Relaxed structures from a DFT study of a single Al adatom at a B step (with a triangular microfacet), with Si in every second site of its edge, of Al(111)

They can include metastable forms and reference structures, such as a clean host or a free molecule. Learned potentials proposed many of the starting structures, and made any amorphous part.

A clean slab (Al94Si2), relaxed in r2SCAN+rVV10 with the first 48 atoms held:
96
Lattice="11.284 0 0 0 13.2317 0 0 0 25.3" pbc="T T F"
Al 0 4.811 2
Al 2.821 4.811 2
Al 5.642 4.811 2
Al 8.463 4.811 2
Al 1.411 7.217 2.425
Al 4.231 7.217 2.425
Al 7.053 7.217 2.425
Al 9.874 7.217 2.425
Al 0 9.623 2.851
Al 2.821 9.623 2.851
Al 5.642 9.623 2.851
Al 8.463 9.623 2.851
Al 1.411 12.029 3.276
Al 4.231 12.029 3.276
Al 7.053 12.029 3.276
Al 9.874 12.029 3.276
Al 0 1.203 3.701
Al 2.821 1.203 3.701
Al 5.642 1.203 3.701
Al 8.463 1.203 3.701
Al 1.411 3.609 4.126
Al 4.231 3.609 4.126
Al 7.053 3.609 4.126
Al 9.874 3.609 4.126
Al 0 6.014 4.552
Al 2.821 6.014 4.552
Al 5.642 6.014 4.552
Al 8.463 6.014 4.552
Al 1.411 8.42 4.977
Al 4.231 8.42 4.977
Al 7.053 8.42 4.977
Al 9.874 8.42 4.977
Al 0 10.826 5.402
Al 2.821 10.826 5.402
Al 5.642 10.826 5.402
Al 8.463 10.826 5.402
Al 1.411 0 5.828
Al 4.231 0 5.828
Al 7.053 0 5.828
Al 9.874 0 5.828
Al 0 2.406 6.253
Al 2.821 2.406 6.253
Al 5.642 2.406 6.253
Al 8.463 2.406 6.253
Al 1.411 4.811 6.678
Al 4.231 4.811 6.678
Al 7.053 4.811 6.678
Al 9.874 4.811 6.678
Al 2.825 7.225 7.15
Al 5.638 7.225 7.15
Al 8.467 7.225 7.15
Al 11.28 7.225 7.15
Al 1.411 9.625 7.557
Al 4.231 9.618 7.553
Al 7.053 9.625 7.557
Al 9.874 9.618 7.553
Al 0.001 12.046 7.944
Al 2.82 12.046 7.944
Al 5.643 12.046 7.944
Al 8.462 12.046 7.944
Al 1.411 1.232 8.381
Al 4.231 1.237 8.39
Al 7.053 1.232 8.381
Al 9.874 1.237 8.39
Al 2.825 3.638 8.828
Al 5.638 3.638 8.828
Al 8.467 3.638 8.828
Al 11.28 3.638 8.828
Al 1.411 6.033 9.217
Al 4.231 6.036 9.239
Al 7.053 6.033 9.217
Al 9.874 6.036 9.239
Al 0 8.479 9.789
Al 2.821 8.479 9.789
Al 5.642 8.479 9.789
Al 8.463 8.479 9.789
Al 1.411 10.862 10.119
Al 4.231 10.858 10.104
Al 7.053 10.862 10.119
Al 9.874 10.858 10.104
Al 2.825 0.016 10.515
Al 5.638 0.016 10.515
Al 8.467 0.016 10.515
Al 11.28 0.016 10.515
Al 1.411 2.378 10.975
Al 4.231 2.402 10.999
Al 7.053 2.378 10.975
Al 9.874 2.402 10.999
Al 0.006 4.759 11.379
Al 2.815 4.759 11.379
Al 5.648 4.759 11.379
Al 8.457 4.759 11.379
Si 4.231 7.008 11.632
Si 9.874 7.008 11.632
Al 1.411 7.099 11.742
Al 7.053 7.099 11.742

A clean slab (Al94Si2), relaxed in PBEsol with the first 48 atoms held:
96
Lattice="11.3542 0 0 0 13.314 0 0 0 25.4574" pbc="T T F"
Al 0 4.841 2.012
Al 2.839 4.841 2.012
Al 5.677 4.841 2.012
Al 8.516 4.841 2.012
Al 1.419 7.262 2.44
Al 4.258 7.262 2.44
Al 7.096 7.262 2.44
Al 9.935 7.262 2.44
Al 0 9.683 2.868
Al 2.839 9.683 2.868
Al 5.677 9.683 2.868
Al 8.516 9.683 2.868
Al 1.419 12.104 3.296
Al 4.258 12.104 3.296
Al 7.096 12.104 3.296
Al 9.935 12.104 3.296
Al 0 1.21 3.724
Al 2.839 1.21 3.724
Al 5.677 1.21 3.724
Al 8.516 1.21 3.724
Al 1.419 3.631 4.152
Al 4.258 3.631 4.152
Al 7.096 3.631 4.152
Al 9.935 3.631 4.152
Al 0 6.052 4.58
Al 2.839 6.052 4.58
Al 5.677 6.052 4.58
Al 8.516 6.052 4.58
Al 1.419 8.473 5.008
Al 4.258 8.473 5.008
Al 7.096 8.473 5.008
Al 9.935 8.473 5.008
Al 0 10.893 5.436
Al 2.839 10.893 5.436
Al 5.677 10.893 5.436
Al 8.516 10.893 5.436
Al 1.419 0 5.864
Al 4.258 0 5.864
Al 7.096 0 5.864
Al 9.935 0 5.864
Al 0 2.421 6.292
Al 2.839 2.421 6.292
Al 5.677 2.421 6.292
Al 8.516 2.421 6.292
Al 1.419 4.841 6.72
Al 4.258 4.841 6.72
Al 7.096 4.841 6.72
Al 9.935 4.841 6.72
Al 2.842 7.278 7.191
Al 5.673 7.278 7.191
Al 8.52 7.278 7.191
Al 11.35 7.278 7.191
Al 1.419 9.693 7.599
Al 4.258 9.684 7.598
Al 7.096 9.693 7.599
Al 9.935 9.684 7.598
Al 0.001 12.128 7.988
Al 2.837 12.128 7.988
Al 5.678 12.128 7.988
Al 8.514 12.128 7.988
Al 1.419 1.25 8.429
Al 4.258 1.256 8.438
Al 7.096 1.25 8.429
Al 9.935 1.256 8.438
Al 2.842 3.673 8.878
Al 5.674 3.673 8.878
Al 8.519 3.673 8.878
Al 11.351 3.673 8.878
Al 1.419 6.085 9.268
Al 4.258 6.085 9.283
Al 7.096 6.085 9.268
Al 9.935 6.085 9.283
Al 0 8.552 9.851
Al 2.838 8.552 9.851
Al 5.677 8.552 9.851
Al 8.515 8.552 9.851
Al 1.419 10.949 10.175
Al 4.258 10.943 10.162
Al 7.096 10.949 10.175
Al 9.935 10.943 10.162
Al 2.843 0.034 10.572
Al 5.673 0.034 10.572
Al 8.52 0.034 10.572
Al 11.35 0.034 10.572
Al 1.419 2.413 11.04
Al 7.096 2.413 11.04
Al 4.258 2.436 11.063
Al 9.935 2.436 11.063
Al 0.006 4.809 11.439
Al 2.832 4.809 11.439
Al 5.684 4.809 11.439
Al 8.509 4.809 11.439
Si 4.258 7.069 11.669
Si 9.935 7.069 11.669
Al 1.419 7.165 11.804
Al 7.096 7.165 11.804

A clean slab (Al94Si2), relaxed in RPBE with the first 48 atoms held:
96
Lattice="11.4993 0 0 0 13.4841 0 0 0 25.7827" pbc="T T F"
Al 0 4.903 2.038
Al 2.875 4.903 2.038
Al 5.75 4.903 2.038
Al 8.625 4.903 2.038
Al 1.437 7.355 2.472
Al 4.312 7.355 2.472
Al 7.187 7.355 2.472
Al 10.062 7.355 2.472
Al 0 9.807 2.905
Al 2.875 9.807 2.905
Al 5.75 9.807 2.905
Al 8.625 9.807 2.905
Al 1.437 12.258 3.338
Al 4.312 12.258 3.338
Al 7.187 12.258 3.338
Al 10.062 12.258 3.338
Al 0 1.226 3.772
Al 2.875 1.226 3.772
Al 5.75 1.226 3.772
Al 8.625 1.226 3.772
Al 1.437 3.677 4.205
Al 4.312 3.677 4.205
Al 7.187 3.677 4.205
Al 10.062 3.677 4.205
Al 0 6.129 4.638
Al 2.875 6.129 4.638
Al 5.75 6.129 4.638
Al 8.625 6.129 4.638
Al 1.437 8.581 5.072
Al 4.312 8.581 5.072
Al 7.187 8.581 5.072
Al 10.062 8.581 5.072
Al 0 11.033 5.505
Al 2.875 11.033 5.505
Al 5.75 11.033 5.505
Al 8.625 11.033 5.505
Al 1.437 0 5.939
Al 4.312 0 5.939
Al 7.187 0 5.939
Al 10.062 0 5.939
Al 0 2.452 6.372
Al 2.875 2.452 6.372
Al 5.75 2.452 6.372
Al 8.625 2.452 6.372
Al 1.437 4.903 6.806
Al 4.312 4.903 6.806
Al 7.187 4.903 6.806
Al 10.062 4.903 6.806
Al 2.879 7.373 7.284
Al 5.745 7.373 7.284
Al 8.629 7.373 7.284
Al 11.495 7.373 7.284
Al 1.437 9.815 7.692
Al 4.312 9.806 7.691
Al 7.187 9.815 7.692
Al 10.062 9.806 7.691
Al 0.001 12.289 8.079
Al 2.874 12.289 8.079
Al 5.751 12.289 8.079
Al 8.623 12.289 8.079
Al 1.437 1.276 8.532
Al 4.312 1.283 8.542
Al 7.187 1.276 8.532
Al 10.062 1.283 8.542
Al 2.878 3.731 8.99
Al 5.746 3.731 8.99
Al 8.628 3.731 8.99
Al 11.496 3.731 8.99
Al 1.437 6.172 9.385
Al 4.312 6.175 9.407
Al 7.187 6.172 9.385
Al 10.062 6.175 9.407
Al 0.001 8.672 9.989
Al 2.873 8.672 9.989
Al 5.751 8.672 9.989
Al 8.623 8.672 9.989
Al 1.437 11.106 10.284
Al 4.312 11.097 10.273
Al 7.187 11.106 10.284
Al 10.062 11.097 10.273
Al 2.88 0.045 10.697
Al 5.745 0.045 10.697
Al 8.63 0.045 10.697
Al 11.494 0.045 10.697
Al 1.437 2.449 11.181
Al 7.187 2.449 11.181
Al 4.312 2.475 11.205
Al 10.062 2.475 11.205
Al 0.008 4.873 11.582
Al 2.867 4.873 11.582
Al 5.757 4.873 11.582
Al 8.617 4.873 11.582
Si 4.312 7.154 11.829
Si 10.062 7.154 11.829
Al 1.437 7.253 11.962
Al 7.187 7.253 11.962
